Relaxed structures from a DFT study of these cases:
- bis(ethylcyclopentadienyl)ruthenium adsorbed on a full inhibitor layer of pivalic acid (bound by tBuCOOH + OH* → C5H9O2* + H2O; 2.8 per nm²) on amorphous SiO2 with 4.1 OH per nm²
- the reaction O-H* + Ru(EtCp)2 → O-Ru(EtCp)* + EtCpH (Ru(EtCp)2 = bis(ethylcyclopentadienyl)ruthenium) at a full inhibitor layer of pivalic acid (bound by tBuCOOH + OH* → C5H9O2* + H2O; 2.8 per nm²) on amorphous SiO2 with 4.1 OH per nm²
- the reaction [C5H9O2]* + Ru(EtCp)2 → EtCp* + [C5H9O2]Ru(EtCp) (Ru(EtCp)2 = bis(ethylcyclopentadienyl)ruthenium) at a full inhibitor layer of pivalic acid (bound by tBuCOOH + OH* → C5H9O2* + H2O; 2.8 per nm²) on amorphous SiO2 with 4.1 OH per nm²
- bis(ethylcyclopentadienyl)ruthenium adsorbed on a full inhibitor layer of pivalic acid (bound by tBuCOOH + OH* → C5H9O2* + H2O; 2.8 per nm²), less one molecule per cell, on amorphous SiO2 with 4.1 OH per nm²
- the reaction O-H* + Ru(EtCp)2 → O-Ru(EtCp)* + EtCpH (Ru(EtCp)2 = bis(ethylcyclopentadienyl)ruthenium) at a full inhibitor layer of pivalic acid (bound by tBuCOOH + OH* → C5H9O2* + H2O; 2.8 per nm²), less one molecule per cell, on amorphous SiO2 with 4.1 OH per nm²
- the reaction [C5H9O2]* + Ru(EtCp)2 → EtCp* + [C5H9O2]Ru(EtCp) (Ru(EtCp)2 = bis(ethylcyclopentadienyl)ruthenium) at a full inhibitor layer of pivalic acid (bound by tBuCOOH + OH* → C5H9O2* + H2O; 2.8 per nm²), less one molecule per cell, on amorphous SiO2 with 4.1 OH per nm²

They can include metastable forms and reference structures, such as a clean host or a free molecule. Learned potentials proposed many of the starting structures, and made any amorphous part.

A slab (C34H62O64RuSi29), relaxed in r2SCAN+rVV10 with the first 34 atoms held:
190
Lattice="12.0481 0 0 -0.1842 12.0409 0 0 0 32.5" pbc="T T F"
H 6.495 8.504 6
H 1.397 2.37 6.221
H 5.891 4.253 6.189
H 11.44 11.547 6.236
O 0.269 11.591 6.618
O 0.771 2.226 6.933
O 8.161 3.645 7.092
H 10.633 4.226 7.212
Si 6.606 3.958 7.436
Si 6.571 8.685 7.449
Si 0.771 0.764 7.654
O 7.192 10.182 7.744
H 2.94 4.14 7.884
Si 9.444 3.98 8.027
O 5.941 2.668 8.148
O 7.549 7.546 8.092
O 5.076 8.57 8.086
O 2.237 0.405 8.21
O 6.488 5.182 8.481
O 9.145 0.083 8.704
O 11.695 0.874 8.784
O 9.067 5.368 8.81
O 3.884 10.753 8.875
O 9.703 2.679 8.951
Si 7.654 6.183 8.968
Si 7.948 10.878 9.001
Si 3.326 0.06 9.347
Si 10.2 1.178 9.301
Si 4.285 9.267 9.312
O 8.806 9.659 9.647
O 2.968 8.441 9.835
O 6.863 11.426 10.101
O 5.329 9.28 10.562
O 2.308 11.819 10.685
Si 3.016 4.312 9.322
O 3.074 5.906 9.464
O 4.48 1.156 9.658
Si 5.359 2.513 9.668
O 4.362 3.73 9.994
O 1.768 3.663 10.125
O 7.308 6.455 10.512
Si 2.855 7.028 10.571
O 6.501 2.647 10.832
O 10.321 1.086 10.901
O 1.382 6.779 11.219
Si 9.21 9.46 11.199
O 10.701 9.99 11.407
O 11.708 3.278 11.519
Si 1.273 3.338 11.633
O 4.107 7.069 11.616
O 9.032 3.172 11.716
O 9.034 7.947 11.731
Si 7.107 11.451 11.759
Si 10.44 2.364 11.899
Si 7.687 7.068 11.945
Si 4.99 8.417 11.934
Si 7.61 2.438 11.995
Si 1.964 0.341 12.094
O 7.912 0.862 12.054
O 8.23 10.359 12.094
O 1.979 1.97 12.15
O 0.257 11.9 12.175
O 6.432 7.945 12.488
O 1.636 4.596 12.626
Si 1.105 6.132 12.68
Si 11.461 10.64 12.663
O 4.045 9.284 12.914
O 6.019 11.216 12.946
O 8.011 5.877 12.979
O 0.365 9.43 13.146
O 2.671 11.604 13.183
H 4.643 5.503 13.276
O 11.635 6.158 13.284
O 10.72 1.813 13.383
O 7.222 2.805 13.542
O 1.858 7.198 13.658
O 10.463 11.204 13.826
H 5.378 3.996 13.852
Si 3.344 10.345 13.919
H 3.646 4.274 14.064
C 4.627 4.752 14.066
Si 1.126 8.535 14.238
Si 10.349 0.649 14.416
O 9.451 4.149 14.414
Si 8.599 5.51 14.428
Si 5.94 11.348 14.632
O 8.811 0.902 14.822
O 1.105 0.964 14.802
Si 7.488 1.834 14.831
Si 11.248 6.563 14.822
O 2.271 9.495 14.838
O 6.179 0.925 14.927
O 9.644 6.674 14.926
O 4.396 10.943 14.947
H 3.827 7.238 15.011
O 6.283 7.288 15.169
O -0.041 7.957 15.233
H 9.741 3.803 15.287
O 7.299 5.315 15.44
C 6.18 6.107 15.366
H 8.195 8.415 15.449
C 4.85 5.385 15.452
O 6.921 10.599 15.596
H 2.802 5.944 15.653
C 3.776 6.423 15.725
C 0.494 0.865 15.837
O 11.187 0.788 15.85
O 11.787 5.415 15.853
H 9.073 10.744 16.054
H 3.132 0.856 16.312
O 7.549 2.65 16.278
H 5.542 3.551 16.409
H 3.795 3.797 16.38
C 8.443 8.739 16.439
H 4.077 9.054 16.447
C 4.756 4.292 16.508
H 3.883 6.83 16.729
H 10.373 9.695 16.671
C 9.296 9.933 16.741
H 1.691 10.765 16.777
O 9.616 3.263 16.904
O 1.394 4.395 16.898
C 0.531 5.23 16.936
H 2.516 2.381 16.959
C 2.562 1.308 17.123
C 1.15 0.735 17.2
C 8.466 2.982 17.184
H 4.564 11.601 17.21
H 10.792 7.454 17.43
H 1.26 7.851 17.357
C 4.53 9.366 17.368
H 0.051 10.801 17.444
H 4.768 4.705 17.52
C 1.038 11.267 17.491
C 8.12 8.053 17.606
Ru 6.7 9.717 17.619
H 7.708 7.058 17.675
C 4.768 10.719 17.792
H 0.266 2.523 18.036
H 6.728 4.8 18.037
H 10.151 5.905 17.99
H 3.076 1.123 18.071
C 8.805 10.2 18.144
H 5.907 2.308 18.215
C 0.259 6.077 18.181
C 10.905 6.671 18.18
C 1.308 7.201 18.232
C 0.346 1.464 18.274
H 2.313 6.785 18.303
H 9.67 0.14 18.358
H 11.392 1.057 18.365
H 5.034 7.447 18.381
C 5.03 8.527 18.392
H 7.099 1.042 18.5
H 1.447 11.114 18.493
C 7.922 3.052 18.607
C 8.367 8.963 18.693
C 6.787 2.044 18.801
C 7.414 4.489 18.821
H 8.253 5.185 18.853
C 9.222 11.344 19.01
H 1.123 7.814 19.118
C 5.365 10.707 19.075
H 0.854 1.362 19.237
H 10.7 7.127 19.152
H 11.771 4.367 19.421
H 1.448 4.73 19.402
C 0.454 5.176 19.405
H 11.252 10.658 19.422
H 9.46 1.808 19.536
H 9.859 3.522 19.451
C 5.536 9.34 19.463
C 9.049 2.812 19.61
H 8.369 11.678 19.609
H 8.274 8.735 19.744
H 5.632 11.568 19.668
H 6.892 4.537 19.78
H 6.505 2.022 19.857
C 10.374 11.012 19.962
H 6.957 7.04 20.2
H 0.332 5.771 20.312
H 10.671 11.886 20.547
H 8.659 2.951 20.621
H 5.291 6.813 20.72
H 10.075 10.227 20.661
C 5.96 8.872 20.821
C 6.207 7.372 20.92
H 6.84 9.435 21.148
H 5.163 9.149 21.522
H 6.552 7.098 21.917

A slab (C27H52O64RuSi29), relaxed in r2SCAN+rVV10 with the first 34 atoms held:
173
Lattice="12.0481 0 0 -0.1842 12.0409 0 0 0 32.5" pbc="T T F"
H 6.495 8.504 6
H 1.397 2.37 6.221
H 5.891 4.253 6.189
H 11.44 11.547 6.236
O 0.269 11.591 6.618
O 0.771 2.226 6.933
O 8.161 3.645 7.092
H 10.633 4.226 7.212
Si 6.606 3.958 7.436
Si 6.571 8.685 7.449
Si 0.771 0.764 7.654
O 7.192 10.182 7.744
H 2.94 4.14 7.884
Si 9.444 3.98 8.027
O 5.941 2.668 8.148
O 7.549 7.546 8.092
O 5.076 8.57 8.086
O 2.237 0.405 8.21
O 6.488 5.182 8.481
O 9.145 0.083 8.704
O 11.695 0.874 8.784
O 9.067 5.368 8.81
O 3.884 10.753 8.875
O 9.703 2.679 8.951
Si 7.654 6.183 8.968
Si 7.948 10.878 9.001
Si 3.326 0.06 9.347
Si 10.2 1.178 9.301
Si 4.285 9.267 9.312
O 8.806 9.659 9.647
O 2.968 8.441 9.835
O 6.863 11.426 10.101
O 5.329 9.28 10.562
O 2.308 11.819 10.685
Si 3.004 4.296 9.333
O 2.998 5.891 9.478
O 4.475 1.163 9.657
Si 5.364 2.514 9.674
O 4.375 3.744 9.989
O 1.785 3.603 10.154
O 7.302 6.455 10.515
Si 2.844 7.027 10.585
O 6.511 2.623 10.844
O 10.34 1.102 10.904
Si 9.187 9.468 11.213
O 1.413 6.788 11.323
O 10.677 9.991 11.446
O 11.725 3.283 11.598
O 4.132 7.045 11.583
Si 1.298 3.316 11.676
O 9.015 7.951 11.728
Si 7.087 11.464 11.721
O 9.033 3.149 11.804
Si 10.456 2.348 11.943
Si 4.981 8.407 11.925
Si 7.598 2.415 12.035
Si 7.674 7.071 11.951
Si 1.989 0.299 12.12
O 7.936 0.843 12.087
O 8.171 10.346 12.09
O 1.959 1.929 12.21
O 0.301 11.813 12.248
O 6.408 7.924 12.522
O 1.734 4.565 12.651
Si 11.46 10.577 12.724
O 5.85 11.296 12.745
Si 1.213 6.102 12.788
O 4.012 9.243 12.908
O 8.009 5.893 12.999
O 0.319 9.324 13.194
O 2.768 11.613 13.184
O 10.756 1.755 13.415
O 11.762 6.072 13.44
O 7.136 2.745 13.579
H 4.843 6.119 13.687
O 1.964 7.184 13.757
Si 3.357 10.322 13.939
O 10.431 11.157 13.857
Si 1.167 8.51 14.297
Si 10.332 0.6 14.445
H 5.358 4.573 14.374
Si 8.659 5.611 14.438
Si 5.964 11.208 14.411
O 9.435 4.21 14.477
C 4.742 5.456 14.543
H 3.7 5.145 14.613
O 8.819 0.938 14.878
Si 7.439 1.773 14.859
Si 11.277 6.583 14.913
O 9.686 6.808 14.853
O 2.256 9.543 14.861
O 7.064 10.175 14.862
O 1.098 0.27 15.048
O 6.265 0.701 14.965
O 4.485 10.803 14.958
O 0.058 7.923 15.343
H 4.432 8.127 15.321
H 9.623 3.804 15.352
O 7.41 5.535 15.523
C 6.574 6.548 15.806
O 11.134 0.729 15.901
C 5.122 6.153 15.859
C 0.41 0.507 16.01
O 7.03 7.659 16.017
H 3.221 7.096 16.096
C 4.269 7.386 16.1
O 11.533 5.538 16.165
O 7.337 2.604 16.311
O 1.692 5.194 16.265
H 2.883 1.272 16.682
H 5.585 4.277 16.817
C 0.67 5.476 16.833
Ru 7.013 9.606 16.805
O 9.438 3.125 16.893
H 3.9 4.802 16.973
C 4.938 5.134 16.988
H 1.776 2.577 17.119
H 4.511 7.852 17.057
H 2.114 10.929 17.053
C 8.278 2.927 17.204
C 0.964 0.569 17.423
C 2.122 1.579 17.401
H 5.458 11.858 17.427
H 8.363 0.035 17.465
H 0.538 10.457 17.703
C 1.327 11.213 17.752
H 10.144 10.283 17.939
C 6.157 11.165 17.871
C 7.582 11.285 17.897
H 5.151 5.567 17.969
H 0.018 7.865 18.026
H 11.481 1.919 18.144
H 10.676 6.784 18.161
H 5.654 3.014 18.282
H 7.274 5.194 18.289
C 0.539 5.765 18.322
C 11.944 0.977 18.428
H 2.576 1.636 18.394
H 11.039 4.241 18.442
H 11.154 0.23 18.487
H 2.405 6.871 18.461
C 11.681 6.98 18.536
C 5.813 9.905 18.491
C 8.118 10.086 18.511
H 9.72 8.712 18.586
H 4.809 9.524 18.606
C 7.815 3.099 18.651
C 9.561 9.783 18.719
H 6.373 1.49 18.803
H 8.94 4.956 18.823
H 2.566 5.144 18.781
H 1.732 11.218 18.767
C 6.409 2.572 18.926
C 7.913 4.609 18.947
C 1.92 6.009 18.922
C 7.016 9.27 18.927
H 0.59 3.688 18.957
C 11.948 4.531 18.969
H 0.34 1.081 19.422
H 8.769 1.284 19.399
H 9.82 2.709 19.424
H 7.094 8.304 19.407
C 8.8 2.361 19.569
H 11.615 7.197 19.604
H 6.148 2.798 19.962
H 7.605 4.788 19.979
H 11.7 4.755 20.009
H 1.821 6.196 19.993
C 10.047 10.207 20.107
H 11.121 10.04 20.212
H 9.853 11.266 20.288
H 8.513 2.546 20.607
H 9.533 9.638 20.884

A slab (C29H54O63RuSi29), relaxed in r2SCAN+rVV10 with the first 34 atoms held:
176
Lattice="12.0481 0 0 -0.1842 12.0409 0 0 0 30" pbc="T T F"
H 6.495 8.504 6
H 1.397 2.37 6.221
H 5.891 4.253 6.189
H 11.44 11.547 6.236
O 0.269 11.591 6.618
O 0.771 2.226 6.933
O 8.161 3.645 7.092
H 10.633 4.226 7.212
Si 6.606 3.958 7.436
Si 6.571 8.685 7.449
Si 0.771 0.764 7.654
O 7.192 10.182 7.744
H 2.94 4.14 7.884
Si 9.444 3.98 8.027
O 5.941 2.668 8.148
O 7.549 7.546 8.092
O 5.076 8.57 8.086
O 2.237 0.405 8.21
O 6.488 5.182 8.481
O 9.145 0.083 8.704
O 11.695 0.874 8.784
O 9.067 5.368 8.81
O 3.884 10.753 8.875
O 9.703 2.679 8.951
Si 7.654 6.183 8.968
Si 7.948 10.878 9.001
Si 3.326 0.06 9.346
Si 10.2 1.178 9.301
Si 4.285 9.267 9.312
O 8.806 9.659 9.647
O 2.968 8.441 9.835
O 6.863 11.426 10.101
O 5.329 9.28 10.562
O 2.308 11.819 10.685
Si 3.007 4.302 9.335
O 2.999 5.896 9.481
O 4.47 1.165 9.66
Si 5.359 2.517 9.666
O 4.38 3.75 9.986
O 1.801 3.601 10.165
O 7.318 6.461 10.517
Si 2.845 7.029 10.594
O 6.52 2.616 10.81
O 10.335 1.096 10.897
Si 9.192 9.484 11.215
O 1.412 6.801 11.321
O 10.667 10.044 11.473
O 11.728 3.277 11.558
O 4.137 7.038 11.59
Si 1.297 3.325 11.684
O 9.022 7.977 11.735
Si 7.093 11.496 11.704
O 9.03 3.177 11.765
Si 10.445 2.368 11.904
Si 4.989 8.393 11.924
Si 7.601 2.439 12.006
Si 7.697 7.063 11.96
Si 2.009 0.301 12.133
O 7.952 0.862 12.072
O 8.155 10.355 12.11
O 1.97 1.934 12.222
O 0.315 11.847 12.352
O 6.428 7.937 12.519
O 1.691 4.581 12.661
O 5.838 11.335 12.711
Si 1.162 6.125 12.786
Si 11.443 10.604 12.771
O 4.018 9.256 12.887
O 8.082 5.909 13.001
O 0.315 9.365 13.237
O 2.75 11.621 13.253
O 10.71 1.772 13.362
O 11.702 6.142 13.391
O 7.101 2.77 13.519
O 1.939 7.181 13.769
O 10.382 11.198 13.878
Si 3.371 10.29 13.958
H 7.85 10.136 14.224
Si 1.144 8.502 14.335
Si 10.319 0.671 14.447
Si 5.944 11.301 14.364
Si 8.546 5.754 14.546
O 9.148 4.278 14.733
Si 7.423 1.858 14.835
O 7.148 10.346 14.849
O 6.246 0.763 14.928
O 8.805 1 14.892
Si 11.289 6.55 14.949
O 9.689 6.847 14.934
O 2.271 9.523 14.88
O 4.547 10.756 14.948
H 4.662 5.244 15.031
H 5.236 7.703 15.141
O 7.142 6.115 15.335
O 0.025 7.938 15.353
O 11.907 2.898 15.571
H 9.386 3.947 15.63
O 11.325 0.754 15.757
H 11.821 4.514 15.856
H 2.485 0.729 16.02
O 11.77 5.476 16.027
C -0.015 1.84 16.143
C 4.461 5.242 16.104
O 7.295 2.726 16.215
C 4.993 7.685 16.203
H 3.401 5.458 16.255
H 3.928 7.897 16.319
H 4.67 4.244 16.497
H 10.148 9.103 16.483
C 6.758 5.946 16.616
H 2.273 3.179 16.738
H 5.551 8.483 16.695
H 1.154 11.565 16.65
C 5.298 6.317 16.822
H 7.706 8.937 16.811
C 1.881 0.439 16.884
H 9.483 10.651 16.961
O 9.321 3.07 17.101
C 0.924 1.569 17.295
C 8.169 2.732 17.254
C 9.683 9.631 17.318
O 7.503 5.506 17.459
H 0.573 9.285 17.458
C 1.707 2.84 17.607
H 2.559 0.228 17.713
H 7.623 0.171 17.74
C 8.363 8.961 17.68
H 5.61 1.717 17.818
H 1.041 3.647 17.918
H 8.541 7.941 18.024
H 11.584 0.225 18.311
C 4.979 6.34 18.314
H 2.408 2.642 18.421
H 0.502 5.864 18.354
H 9.866 5.946 18.363
C 0.035 9.556 18.353
C 10.66 9.703 18.448
C 0.084 1.146 18.508
H 5.756 3.346 18.493
H 3.926 6.593 18.455
H 7.844 9.499 18.478
H 9.112 0.624 18.596
C 8.026 0.726 18.593
C 7.603 2.211 18.555
C 6.08 2.311 18.603
H 11.429 1.936 18.782
H 5.17 5.375 18.783
H 5.586 7.087 18.83
C 10.508 6.135 19.211
C 11.935 6.068 19.215
H 0.748 0.963 19.355
H 7.631 0.274 19.505
H 5.729 1.945 19.569
C 0.608 9.805 19.639
H 9.323 2.919 19.685
C 8.235 2.978 19.715
H 7.953 4.03 19.667
Ru 11.33 8.085 19.768
C 10.365 10.045 19.809
H 1.658 9.767 19.885
H 8.011 6.754 20.108
H 9.381 10.243 20.206
C 0.335 6.349 20.542
C 10.064 6.465 20.533
C 11.59 10.105 20.542
H 7.887 2.56 20.661
H 1.362 6.378 20.875
C 8.638 6.55 20.981
H 8.33 5.562 21.349
C 11.232 6.594 21.353
H 11.693 10.342 21.59
H 8.694 8.573 21.739
C 8.381 7.582 22.071
H 7.322 7.617 22.333
H 11.244 6.835 22.405
H 8.938 7.347 22.98

A slab (C29H54O63RuSi29), relaxed in r2SCAN+rVV10 with the first 34 atoms held:
176
Lattice="12.0481 0 0 -0.1842 12.0409 0 0 0 30" pbc="T T F"
H 6.495 8.504 6
H 1.397 2.37 6.221
H 5.891 4.253 6.189
H 11.44 11.547 6.236
O 0.269 11.591 6.618
O 0.771 2.226 6.933
O 8.161 3.645 7.092
H 10.633 4.226 7.212
Si 6.606 3.958 7.436
Si 6.571 8.685 7.449
Si 0.771 0.764 7.654
O 7.192 10.182 7.744
H 2.94 4.14 7.884
Si 9.444 3.98 8.027
O 5.941 2.668 8.148
O 7.549 7.546 8.092
O 5.076 8.57 8.086
O 2.237 0.405 8.21
O 6.488 5.182 8.481
O 9.145 0.083 8.704
O 11.695 0.874 8.784
O 9.067 5.368 8.81
O 3.884 10.753 8.875
O 9.703 2.679 8.951
Si 7.654 6.183 8.968
Si 7.948 10.878 9.001
Si 3.326 0.06 9.346
Si 10.2 1.178 9.301
Si 4.285 9.267 9.312
O 8.806 9.659 9.647
O 2.968 8.441 9.835
O 6.863 11.426 10.101
O 5.329 9.28 10.562
O 2.308 11.819 10.685
Si 3.01 4.303 9.334
O 3.008 5.896 9.48
O 4.47 1.164 9.66
Si 5.36 2.516 9.666
O 4.381 3.748 9.988
O 1.802 3.606 10.163
O 7.309 6.464 10.514
Si 2.846 7.028 10.592
O 6.519 2.612 10.813
O 10.333 1.099 10.897
Si 9.191 9.479 11.215
O 1.41 6.799 11.312
O 10.665 10.044 11.47
O 11.73 3.282 11.558
O 4.134 7.039 11.594
Si 1.299 3.331 11.683
O 9.017 7.971 11.735
Si 7.095 11.49 11.706
O 9.027 3.176 11.77
Si 10.445 2.373 11.902
Si 4.986 8.396 11.925
Si 7.599 2.437 12.011
Si 7.689 7.06 11.959
Si 2.006 0.307 12.13
O 7.947 0.859 12.081
O 8.158 10.351 12.111
O 1.972 1.939 12.223
O 0.309 11.86 12.345
O 6.424 7.938 12.523
O 1.696 4.585 12.661
O 5.847 11.312 12.717
Si 1.163 6.13 12.782
Si 11.438 10.615 12.765
O 4.013 9.259 12.886
O 8.059 5.893 12.991
O 0.317 9.383 13.229
O 2.745 11.629 13.254
O 10.712 1.786 13.365
O 11.705 6.136 13.385
O 7.099 2.772 13.524
O 1.936 7.196 13.756
O 10.376 11.211 13.87
Si 3.366 10.296 13.955
Si 1.137 8.514 14.328
H 7.846 10.093 14.284
Si 10.314 0.681 14.443
H 4.813 5.618 14.424
Si 5.947 11.288 14.369
Si 8.528 5.766 14.54
Si 7.415 1.861 14.842
O 9.11 4.287 14.769
O 6.247 0.755 14.915
O 8.808 1.021 14.909
Si 11.27 6.569 14.933
O 9.676 6.864 14.873
O 2.265 9.533 14.877
O 7.14 10.337 14.891
O 4.541 10.758 14.948
H 5.405 7.951 15.212
O 7.147 6.155 15.338
O 0.019 7.944 15.335
C 4.437 5.364 15.416
H 3.359 5.538 15.429
O 11.826 2.917 15.62
H 4.615 4.3 15.593
H 9.336 3.976 15.675
O 11.326 0.75 15.754
H 11.762 4.539 15.873
H 2.495 0.841 16.008
O 11.723 5.501 16.033
H 3.879 7.955 16.116
C 11.994 1.85 16.163
O 7.247 2.717 16.225
C 4.941 7.711 16.168
C 6.581 5.894 16.535
C 5.097 6.223 16.508
H 1.207 11.621 16.581
H 2.211 3.247 16.786
C 1.899 0.503 16.86
H 5.394 8.345 16.935
H 9.669 10.826 16.975
O 9.238 3.111 17.17
C 0.903 1.586 17.303
C 8.092 2.74 17.289
H 8.041 8.704 17.267
C 9.949 9.866 17.384
H 6.912 0.338 17.541
O 7.206 5.457 17.469
C 9.085 8.74 17.543
C 1.644 2.878 17.643
H 2.585 0.285 17.682
H 3.407 6.248 17.826
H 5.425 2.398 17.906
C 4.451 5.931 17.857
C 11.246 9.493 17.855
H 0.076 10.121 17.868
H 0.953 3.664 17.951
H 0.652 6.686 17.973
H 4.472 4.866 18.084
C 9.854 7.673 18.105
H 11.567 0.202 18.3
H 8.54 0.275 18.253
H 9.486 6.683 18.336
C 11.198 8.133 18.302
C 7.524 0.653 18.388
C 0.085 1.109 18.514
H 2.341 2.69 18.462
C 7.494 2.186 18.563
H 1.926 8.732 18.564
H 4.953 6.465 18.665
H 11.438 1.888 18.831
C 6.051 2.649 18.763
C 0.299 7.312 18.801
H 6.02 3.726 18.921
H 7.116 0.192 19.289
H 0.766 0.898 19.342
C 1.455 8.138 19.351
Ru 9.839 9.337 19.5
H 5.643 2.152 19.646
H 9.377 2.259 19.644
H -0.07 6.621 19.565
H 7.286 7.212 19.641
C 8.352 2.611 19.751
H 8.373 3.698 19.839
H 2.226 7.495 19.78
H 1.108 8.824 20.127
H 9.167 11.997 20.531
H 7.243 10.101 20.603
H 7.934 2.193 20.669
C 6.979 7.181 20.687
H 6.193 7.925 20.834
C 9.296 10.971 20.838
H 6.545 6.199 20.885
C 8.278 9.967 20.882
C 8.865 8.744 21.35
C 10.518 10.379 21.283
H 11.474 10.877 21.36
H 8.899 6.635 21.501
C 8.168 7.443 21.604
C 10.251 9.01 21.599
H 10.973 8.285 21.949
H 7.834 7.421 22.649

A slab (C29H54O63RuSi29), relaxed in r2SCAN+rVV10 with the first 34 atoms held:
176
Lattice="12.0481 0 0 -0.1842 12.0409 0 0 0 30" pbc="T T F"
H 6.495 8.504 6
H 1.397 2.37 6.221
H 5.891 4.253 6.189
H 11.44 11.547 6.236
O 0.269 11.591 6.618
O 0.771 2.226 6.933
O 8.161 3.645 7.092
H 10.633 4.226 7.212
Si 6.606 3.958 7.436
Si 6.571 8.685 7.449
Si 0.771 0.764 7.654
O 7.192 10.182 7.744
H 2.94 4.14 7.884
Si 9.444 3.98 8.027
O 5.941 2.668 8.148
O 7.549 7.546 8.092
O 5.076 8.57 8.086
O 2.237 0.405 8.21
O 6.488 5.182 8.481
O 9.145 0.083 8.704
O 11.695 0.874 8.784
O 9.067 5.368 8.81
O 3.884 10.753 8.875
O 9.703 2.679 8.951
Si 7.654 6.183 8.968
Si 7.948 10.878 9.001
Si 3.326 0.06 9.346
Si 10.2 1.178 9.301
Si 4.285 9.267 9.312
O 8.806 9.659 9.647
O 2.968 8.441 9.835
O 6.863 11.426 10.101
O 5.329 9.28 10.562
O 2.308 11.819 10.685
Si 3.006 4.302 9.335
O 2.997 5.896 9.482
O 4.47 1.165 9.66
Si 5.359 2.518 9.666
O 4.38 3.751 9.985
O 1.801 3.599 10.164
O 7.316 6.462 10.516
Si 2.845 7.029 10.594
O 6.518 2.616 10.814
O 10.335 1.097 10.896
Si 9.193 9.485 11.215
O 1.411 6.803 11.322
O 10.668 10.043 11.474
O 11.728 3.278 11.557
O 4.137 7.038 11.59
Si 1.297 3.324 11.683
O 9.022 7.977 11.734
Si 7.093 11.497 11.705
O 9.029 3.178 11.763
Si 10.444 2.369 11.902
Si 4.99 8.393 11.924
Si 7.601 2.439 12.009
Si 7.696 7.064 11.959
Si 2.009 0.301 12.133
O 7.953 0.862 12.071
O 8.156 10.355 12.11
O 1.969 1.933 12.223
O 0.315 11.846 12.352
O 6.428 7.938 12.518
O 1.692 4.58 12.66
O 5.841 11.337 12.714
Si 1.163 6.124 12.786
Si 11.445 10.602 12.772
O 4.019 9.257 12.887
O 8.082 5.908 12.996
O 0.317 9.363 13.238
O 2.751 11.62 13.253
O 10.707 1.772 13.36
O 11.703 6.141 13.391
O 7.105 2.766 13.525
O 1.941 7.179 13.77
O 10.387 11.196 13.881
Si 3.371 10.29 13.959
H 7.85 10.134 14.229
Si 1.146 8.5 14.336
Si 10.324 0.67 14.446
Si 5.945 11.302 14.367
Si 8.549 5.75 14.539
O 9.156 4.275 14.718
Si 7.43 1.855 14.841
O 6.25 0.762 14.934
O 8.809 0.993 14.894
Si 11.289 6.548 14.948
O 9.688 6.845 14.933
O 2.273 9.521 14.881
O 7.146 10.343 14.853
O 4.547 10.758 14.949
H 5.172 7.62 15.11
H 4.644 5.164 15.178
O 7.143 6.104 15.331
O 0.025 7.936 15.353
O 11.945 2.899 15.54
H 9.403 3.942 15.612
O 11.335 0.763 15.752
H 11.833 4.513 15.844
H 2.501 0.716 15.977
O 11.764 5.471 16.027
C 0.012 1.844 16.12
O 7.31 2.719 16.226
C 5.011 7.678 16.187
C 4.48 5.236 16.255
H 3.427 5.472 16.426
H 3.961 7.914 16.368
H 10.153 9.125 16.497
C 6.796 5.961 16.624
H 5.613 8.499 16.579
H 1.169 11.562 16.622
H 2.316 3.165 16.686
H 4.694 4.265 16.707
C 1.904 0.433 16.848
C 5.347 6.35 16.872
H 7.71 8.997 16.872
H 9.511 10.681 16.98
O 9.353 3.066 17.075
C 0.96 1.571 17.265
C 8.202 2.737 17.251
C 9.707 9.66 17.338
H 0.594 9.281 17.431
O 7.562 5.524 17.451
C 1.756 2.837 17.563
H 2.589 0.218 17.671
C 8.388 9.004 17.725
H 7.607 0.19 17.768
H 5.634 1.8 17.878
H 1.101 3.651 17.875
H 8.56 7.979 18.056
H 11.618 0.243 18.299
H 9.911 5.961 18.345
C 0.075 9.558 18.334
H 2.464 2.637 18.37
H 0.545 5.867 18.365
C 5.097 6.459 18.373
C 0.13 1.158 18.488
H 4.047 6.703 18.549
H 7.896 9.542 18.541
C 10.705 9.727 18.45
H 9.132 0.617 18.572
C 8.048 0.742 18.602
C 7.657 2.235 18.569
H 5.839 3.416 18.572
C 6.139 2.371 18.657
H 11.486 1.955 18.768
H 5.713 7.247 18.812
H 5.329 5.527 18.89
C -0.078 6.08 19.219
C 10.544 6.151 19.199
H 0.801 0.97 19.328
H 7.675 0.304 19.531
H 5.805 2 19.628
C 0.671 9.801 19.609
H 9.421 2.903 19.654
C 8.337 2.993 19.708
H 8.083 4.051 19.659
Ru 11.369 8.1 19.764
H 1.724 9.753 19.838
C 10.436 10.078 19.814
H 8.032 6.7 20.061
H 9.464 10.3 20.225
C 0.356 6.357 20.55
C 10.086 6.482 20.515
C 11.673 10.121 20.527
H 7.998 2.591 20.665
H 1.379 6.374 20.895
C 8.656 6.562 20.948
C 11.246 6.607 21.348
H 8.369 5.59 21.371
H 8.621 8.63 21.572
H 11.796 10.366 21.571
C 8.363 7.649 21.974
H 7.307 7.65 22.25
H 11.247 6.838 22.402
H 8.944 7.503 22.887
